Relaxed surfaces of La3Pd3O11 (Pn-3)

Miller indices refer to the conventional cell with roughly a = 9.5 Å. A slab's termination, or an adsorbate's site, needn't be the most stable one. Unless it was free, the lattice is the bulk crystal's, which may come from another functional.

A (100) slab (12 La, 44 O and 12 Pd atoms, net moment 3.8 μB), relaxed in RPBE with the first 22 atoms held:
68
Lattice="9.6378 0 0 0 9.6378 0 0 0 26.0184" pbc="T T F"
O 3.422 1.397 11.612
O 1.397 3.422 11.612
La 1.102 1.102 11.907
La 3.716 3.716 11.907
O 7.228 7.228 11.934
Pd 7.228 2.409 12.104
O 7.248 0.37 12.208
O 7.209 4.449 12.208
O 0.802 7.248 12.639
O 4.017 7.209 12.639
La 4.819 0 13.009
La 0 4.819 13.009
O 5.62 2.429 13.379
O 8.836 2.39 13.379
O 2.429 5.189 13.811
O 2.39 9.268 13.811
Pd 2.409 7.228 13.915
O 2.409 2.409 14.084
La 5.921 5.921 14.112
La 8.535 8.535 14.112
O 8.241 6.216 14.406
O 6.216 8.241 14.406
O 8.945 2.405 7.923
La 9.47 0.013 8.417
O 0.688 7.419 8.584
O 7.204 0.477 8.999
O 7.271 4.441 9.05
Pd 7.4 2.517 9.168
La 1.04 3.757 9.329
O 7.212 7.258 9.283
La 3.867 1.131 9.441
O 1.467 1.255 9.417
O 3.298 3.294 9.447
O 2.391 5.907 10.432
Pd 0.898 7.258 10.538
O 2.466 8.545 10.483
O 5.9 2.442 10.573
O 9.27 5.634 10.62
Pd 7.2 5.725 10.574
Pd 7.195 8.738 10.599
O 5.176 8.795 10.591
O 8.664 2.432 10.656
Pd 3.926 7.172 10.672
O 9.257 8.897 10.686
O 5.184 5.613 10.778
O 0.365 0.794 15.24
Pd 8.745 2.353 15.346
O 4.438 4.078 15.332
O 4.451 0.815 15.398
Pd 2.381 0.906 15.444
Pd 2.376 3.919 15.419
O 0.357 3.976 15.428
O 1.081 7.261 15.445
O 3.845 7.251 15.362
Pd 5.717 2.439 15.481
O 7.285 3.726 15.535
O 7.21 1.088 15.587
La 8.686 5.95 16.577
O 6.286 6.074 16.602
O 8.117 8.113 16.571
O 2.393 2.439 16.735
La 5.859 8.576 16.689
Pd 2.581 7.336 16.85
O 2.385 5.296 17.02
O 2.452 9.259 16.969
O 5.507 2.6 17.434
La 4.651 4.832 17.601
O 4.126 7.224 18.095

A (100) slab with O added as an adsorbate (12 La, 45 O and 12 Pd atoms, net moment 3.8 μB), relaxed in RPBE with the first 45 atoms held:
69
Lattice="9.6378 0 0 0 9.6378 0 0 0 26.0184" pbc="T T F"
O 8.945 2.405 6.673
La 9.47 0.013 7.167
O 0.688 7.419 7.334
O 7.204 0.477 7.749
O 7.271 4.441 7.8
Pd 7.4 2.517 7.918
O 7.212 7.258 8.033
La 1.04 3.757 8.079
La 3.867 1.131 8.191
O 1.467 1.255 8.167
O 3.298 3.294 8.197
O 2.391 5.907 9.182
O 2.466 8.545 9.233
O 5.9 2.442 9.323
Pd 7.2 5.725 9.324
Pd 0.898 7.258 9.288
Pd 7.195 8.738 9.349
O 5.176 8.795 9.341
O 8.664 2.432 9.406
O 9.27 5.634 9.37
Pd 3.926 7.172 9.422
O 9.257 8.897 9.436
O 5.184 5.613 9.528
O 3.422 1.397 10.362
O 1.397 3.422 10.362
La 1.102 1.102 10.657
La 3.716 3.716 10.657
O 7.228 7.228 10.684
Pd 7.228 2.409 10.854
O 7.248 0.37 10.958
O 7.209 4.449 10.958
O 0.802 7.248 11.389
O 4.017 7.209 11.389
La 4.819 0 11.759
La 0 4.819 11.759
O 5.62 2.429 12.129
O 8.836 2.39 12.129
O 2.429 5.189 12.561
O 2.39 9.268 12.561
Pd 2.409 7.228 12.665
O 2.409 2.409 12.834
La 5.921 5.921 12.862
La 8.535 8.535 12.862
O 8.241 6.216 13.156
O 6.216 8.241 13.156
O 0.377 0.8 14.021
Pd 8.763 2.356 14.094
O 3.834 7.214 14.135
O 4.469 0.808 14.173
Pd 2.385 0.915 14.202
O 7.239 1.056 14.244
Pd 5.757 2.417 14.186
O 7.288 3.731 14.242
Pd 2.377 3.919 14.176
O 0.361 3.979 14.173
O 4.453 4.064 14.172
O 1.059 7.295 14.182
La 8.698 5.944 15.328
O 8.121 8.101 15.329
O 6.273 6.089 15.367
La 5.86 8.563 15.429
O 2.404 2.447 15.494
Pd 2.529 7.38 15.59
O 2.488 9.296 15.738
O 2.326 5.32 15.771
O 5.725 2.465 16.311
La 4.558 5.041 16.37
O 6.884 2.566 16.914
O 4.119 7.26 16.854

A (100) slab with O added as an adsorbate (12 La, 45 O and 12 Pd atoms, net moment 3.8 μB), relaxed in RPBE with the first 45 atoms held:
69
Lattice="9.6378 0 0 0 9.6378 0 0 0 26.0184" pbc="T T F"
O 8.945 2.405 6.673
La 9.47 0.013 7.167
O 0.688 7.419 7.334
O 7.204 0.477 7.749
O 7.271 4.441 7.8
Pd 7.4 2.517 7.918
O 7.212 7.258 8.033
La 1.04 3.757 8.079
La 3.867 1.131 8.191
O 1.467 1.255 8.167
O 3.298 3.294 8.197
O 2.391 5.907 9.182
O 2.466 8.545 9.233
O 5.9 2.442 9.323
Pd 7.2 5.725 9.324
Pd 0.898 7.258 9.288
Pd 7.195 8.738 9.349
O 5.176 8.795 9.341
O 8.664 2.432 9.406
O 9.27 5.634 9.37
Pd 3.926 7.172 9.422
O 9.257 8.897 9.436
O 5.184 5.613 9.528
O 3.422 1.397 10.362
O 1.397 3.422 10.362
La 1.102 1.102 10.657
La 3.716 3.716 10.657
O 7.228 7.228 10.684
Pd 7.228 2.409 10.854
O 7.248 0.37 10.958
O 7.209 4.449 10.958
O 0.802 7.248 11.389
O 4.017 7.209 11.389
La 4.819 0 11.759
La 0 4.819 11.759
O 5.62 2.429 12.129
O 8.836 2.39 12.129
O 2.429 5.189 12.561
O 2.39 9.268 12.561
Pd 2.409 7.228 12.665
O 2.409 2.409 12.834
La 5.921 5.921 12.862
La 8.535 8.535 12.862
O 8.241 6.216 13.156
O 6.216 8.241 13.156
O 0.357 0.694 14.027
O 4.446 0.83 14.111
Pd 8.757 2.28 14.099
O 4.458 4.056 14.09
O 3.819 7.19 14.143
Pd 2.396 0.884 14.182
Pd 5.741 2.419 14.228
O 0.372 3.919 14.174
Pd 2.393 3.892 14.174
O 1.027 7.229 14.206
O 7.229 1.024 14.324
O 7.318 3.695 14.322
La 8.69 5.671 15.311
O 6.326 6.079 15.342
O 2.409 2.401 15.479
La 5.357 8.658 15.49
Pd 2.52 7.248 15.605
O 2.719 9.205 15.703
O 2.362 5.212 15.793
O 8.141 8.139 15.944
O 5.5 2.535 16.186
La 4.678 4.82 16.35
O 4.104 7.179 16.858
O 8.682 7.556 17.023

A (100) slab with O added as an adsorbate (12 La, 45 O and 12 Pd atoms, net moment 1.9 μB), relaxed in RPBE with the first 45 atoms held:
69
Lattice="9.6378 0 0 0 9.6378 0 0 0 26.0184" pbc="T T F"
O 8.945 2.405 6.673
La 9.47 0.013 7.167
O 0.688 7.419 7.334
O 7.204 0.477 7.749
O 7.271 4.441 7.8
Pd 7.4 2.517 7.918
O 7.212 7.258 8.033
La 1.04 3.757 8.079
La 3.867 1.131 8.191
O 1.467 1.255 8.167
O 3.298 3.294 8.197
O 2.391 5.907 9.182
O 2.466 8.545 9.233
O 5.9 2.442 9.323
Pd 7.2 5.725 9.324
Pd 0.898 7.258 9.288
Pd 7.195 8.738 9.349
O 5.176 8.795 9.341
O 8.664 2.432 9.406
O 9.27 5.634 9.37
Pd 3.926 7.172 9.422
O 9.257 8.897 9.436
O 5.184 5.613 9.528
O 3.422 1.397 10.362
O 1.397 3.422 10.362
La 1.102 1.102 10.657
La 3.716 3.716 10.657
O 7.228 7.228 10.684
Pd 7.228 2.409 10.854
O 7.248 0.37 10.958
O 7.209 4.449 10.958
O 0.802 7.248 11.389
O 4.017 7.209 11.389
La 4.819 0 11.759
La 0 4.819 11.759
O 5.62 2.429 12.129
O 8.836 2.39 12.129
O 2.429 5.189 12.561
O 2.39 9.268 12.561
Pd 2.409 7.228 12.665
O 2.409 2.409 12.834
La 5.921 5.921 12.862
La 8.535 8.535 12.862
O 8.241 6.216 13.156
O 6.216 8.241 13.156
O 0.347 0.783 14.046
O 4.436 0.772 14.104
Pd 8.713 2.353 14.104
O 4.438 4.12 14.093
O 3.847 7.203 14.124
Pd 2.387 0.849 14.171
Pd 5.638 2.428 14.191
O 0.358 3.965 14.219
Pd 2.401 3.968 14.16
O 1.071 7.276 14.189
O 7.158 1.091 14.367
O 7.224 3.711 14.367
La 8.72 5.979 15.323
O 8.134 8.134 15.312
O 6.311 6.123 15.373
La 5.863 8.599 15.431
O 2.577 2.423 15.604
Pd 2.554 7.355 15.599
O 2.513 9.263 15.72
O 2.369 5.307 15.763
O 5.211 2.459 16.19
La 4.634 5.055 16.385
O 3.526 2.435 16.561
O 4.141 7.287 16.868

A (100) slab with O added as an adsorbate (12 La, 45 O and 12 Pd atoms, net moment 3.9 μB), relaxed in RPBE with the first 45 atoms held:
69
Lattice="9.6378 0 0 0 9.6378 0 0 0 26.0184" pbc="T T F"
O 8.945 2.405 6.673
La 9.47 0.013 7.167
O 0.688 7.419 7.334
O 7.204 0.477 7.749
O 7.271 4.441 7.8
Pd 7.4 2.517 7.918
O 7.212 7.258 8.033
La 1.04 3.757 8.079
La 3.867 1.131 8.191
O 1.467 1.255 8.167
O 3.298 3.294 8.197
O 2.391 5.907 9.182
O 2.466 8.545 9.233
O 5.9 2.442 9.323
Pd 7.2 5.725 9.324
Pd 0.898 7.258 9.288
Pd 7.195 8.738 9.349
O 5.176 8.795 9.341
O 8.664 2.432 9.406
O 9.27 5.634 9.37
Pd 3.926 7.172 9.422
O 9.257 8.897 9.436
O 5.184 5.613 9.528
O 3.422 1.397 10.362
O 1.397 3.422 10.362
La 1.102 1.102 10.657
La 3.716 3.716 10.657
O 7.228 7.228 10.684
Pd 7.228 2.409 10.854
O 7.248 0.37 10.958
O 7.209 4.449 10.958
O 0.802 7.248 11.389
O 4.017 7.209 11.389
La 4.819 0 11.759
La 0 4.819 11.759
O 5.62 2.429 12.129
O 8.836 2.39 12.129
O 2.429 5.189 12.561
O 2.39 9.268 12.561
Pd 2.409 7.228 12.665
O 2.409 2.409 12.834
La 5.921 5.921 12.862
La 8.535 8.535 12.862
O 8.241 6.216 13.156
O 6.216 8.241 13.156
O 0.378 0.791 13.99
Pd 8.765 2.346 14.089
O 3.829 7.212 14.135
O 4.455 0.795 14.15
Pd 2.378 0.91 14.194
O 7.249 1.035 14.23
Pd 5.741 2.388 14.196
Pd 2.373 3.915 14.179
O 0.355 3.975 14.172
O 4.451 4.043 14.181
O 1.056 7.292 14.178
O 7.287 3.691 14.349
La 8.697 5.945 15.331
O 6.275 6.104 15.344
O 8.132 8.1 15.341
La 5.871 8.564 15.44
O 2.388 2.439 15.492
Pd 2.524 7.377 15.588
O 2.465 9.292 15.728
O 2.307 5.321 15.772
O 5.751 1.981 16.303
La 4.562 5.05 16.366
O 4.112 7.275 16.85
O 5.863 2.894 17.236

A (100) slab with Cl added as an adsorbate (1 Cl, 12 La, 44 O and 12 Pd atoms, net moment 4.7 μB), relaxed in RPBE with the first 45 atoms held:
69
Lattice="9.6378 0 0 0 9.6378 0 0 0 26.0184" pbc="T T F"
O 8.945 2.405 6.673
La 9.47 0.013 7.167
O 0.688 7.419 7.334
O 7.204 0.477 7.749
O 7.271 4.441 7.8
Pd 7.4 2.517 7.918
O 7.212 7.258 8.033
La 1.04 3.757 8.079
La 3.867 1.131 8.191
O 1.467 1.255 8.167
O 3.298 3.294 8.197
O 2.391 5.907 9.182
O 2.466 8.545 9.233
O 5.9 2.442 9.323
Pd 7.2 5.725 9.324
Pd 0.898 7.258 9.288
Pd 7.195 8.738 9.349
O 5.176 8.795 9.341
O 8.664 2.432 9.406
O 9.27 5.634 9.37
Pd 3.926 7.172 9.422
O 9.257 8.897 9.436
O 5.184 5.613 9.528
O 3.422 1.397 10.362
O 1.397 3.422 10.362
La 1.102 1.102 10.657
La 3.716 3.716 10.657
O 7.228 7.228 10.684
Pd 7.228 2.409 10.854
O 7.248 0.37 10.958
O 7.209 4.449 10.958
O 0.802 7.248 11.389
O 4.017 7.209 11.389
La 4.819 0 11.759
La 0 4.819 11.759
O 5.62 2.429 12.129
O 8.836 2.39 12.129
O 2.429 5.189 12.561
O 2.39 9.268 12.561
Pd 2.409 7.228 12.665
O 2.409 2.409 12.834
La 5.921 5.921 12.862
La 8.535 8.535 12.862
O 8.241 6.216 13.156
O 6.216 8.241 13.156
O 0.377 0.814 14.01
O 4.443 0.806 14.117
Pd 8.756 2.363 14.098
O 4.456 4.059 14.125
O 3.843 7.294 14.081
Pd 2.389 0.906 14.192
Pd 5.707 2.419 14.217
Pd 2.411 3.922 14.19
O 0.373 3.977 14.195
O 1.116 7.233 14.21
O 7.223 1.077 14.277
O 7.27 3.705 14.286
O 6.225 6.144 15.198
O 8.126 8.134 15.299
La 8.622 5.933 15.431
O 2.437 2.429 15.488
La 5.897 8.597 15.453
Pd 2.625 7.311 15.597
O 2.442 9.238 15.705
O 2.496 5.291 15.773
O 5.44 2.454 16.131
La 4.853 4.894 16.481
O 4.166 7.232 16.822
Cl 7.397 5.047 17.99

A (100) slab with Cl added as an adsorbate (1 Cl, 12 La, 44 O and 12 Pd atoms, net moment 4.8 μB), relaxed in RPBE with the first 45 atoms held:
69
Lattice="9.6378 0 0 0 9.6378 0 0 0 26.0184" pbc="T T F"
O 8.945 2.405 6.673
La 9.47 0.013 7.167
O 0.688 7.419 7.334
O 7.204 0.477 7.749
O 7.271 4.441 7.8
Pd 7.4 2.517 7.918
O 7.212 7.258 8.033
La 1.04 3.757 8.079
La 3.867 1.131 8.191
O 1.467 1.255 8.167
O 3.298 3.294 8.197
O 2.391 5.907 9.182
O 2.466 8.545 9.233
O 5.9 2.442 9.323
Pd 7.2 5.725 9.324
Pd 0.898 7.258 9.288
Pd 7.195 8.738 9.349
O 5.176 8.795 9.341
O 8.664 2.432 9.406
O 9.27 5.634 9.37
Pd 3.926 7.172 9.422
O 9.257 8.897 9.436
O 5.184 5.613 9.528
O 3.422 1.397 10.362
O 1.397 3.422 10.362
La 1.102 1.102 10.657
La 3.716 3.716 10.657
O 7.228 7.228 10.684
Pd 7.228 2.409 10.854
O 7.248 0.37 10.958
O 7.209 4.449 10.958
O 0.802 7.248 11.389
O 4.017 7.209 11.389
La 4.819 0 11.759
La 0 4.819 11.759
O 5.62 2.429 12.129
O 8.836 2.39 12.129
O 2.429 5.189 12.561
O 2.39 9.268 12.561
Pd 2.409 7.228 12.665
O 2.409 2.409 12.834
La 5.921 5.921 12.862
La 8.535 8.535 12.862
O 8.241 6.216 13.156
O 6.216 8.241 13.156
O 0.386 0.818 14.006
O 4.458 0.821 14.127
Pd 8.762 2.37 14.097
O 4.46 4.083 14.082
O 3.819 7.253 14.132
Pd 2.398 0.903 14.189
Pd 5.725 2.444 14.221
Pd 2.404 3.919 14.161
O 0.379 3.982 14.187
O 1.08 7.255 14.188
O 7.221 1.105 14.29
O 7.286 3.718 14.263
O 8.088 8.185 15.23
La 8.744 6.048 15.399
O 6.33 6.074 15.39
La 5.818 8.562 15.431
O 2.433 2.438 15.475
Pd 2.519 7.306 15.647
O 2.447 5.254 15.729
O 2.512 9.274 15.716
O 5.501 2.577 16.149
La 4.676 4.893 16.391
O 4.163 7.196 16.814
Cl 0.961 7.224 17.514
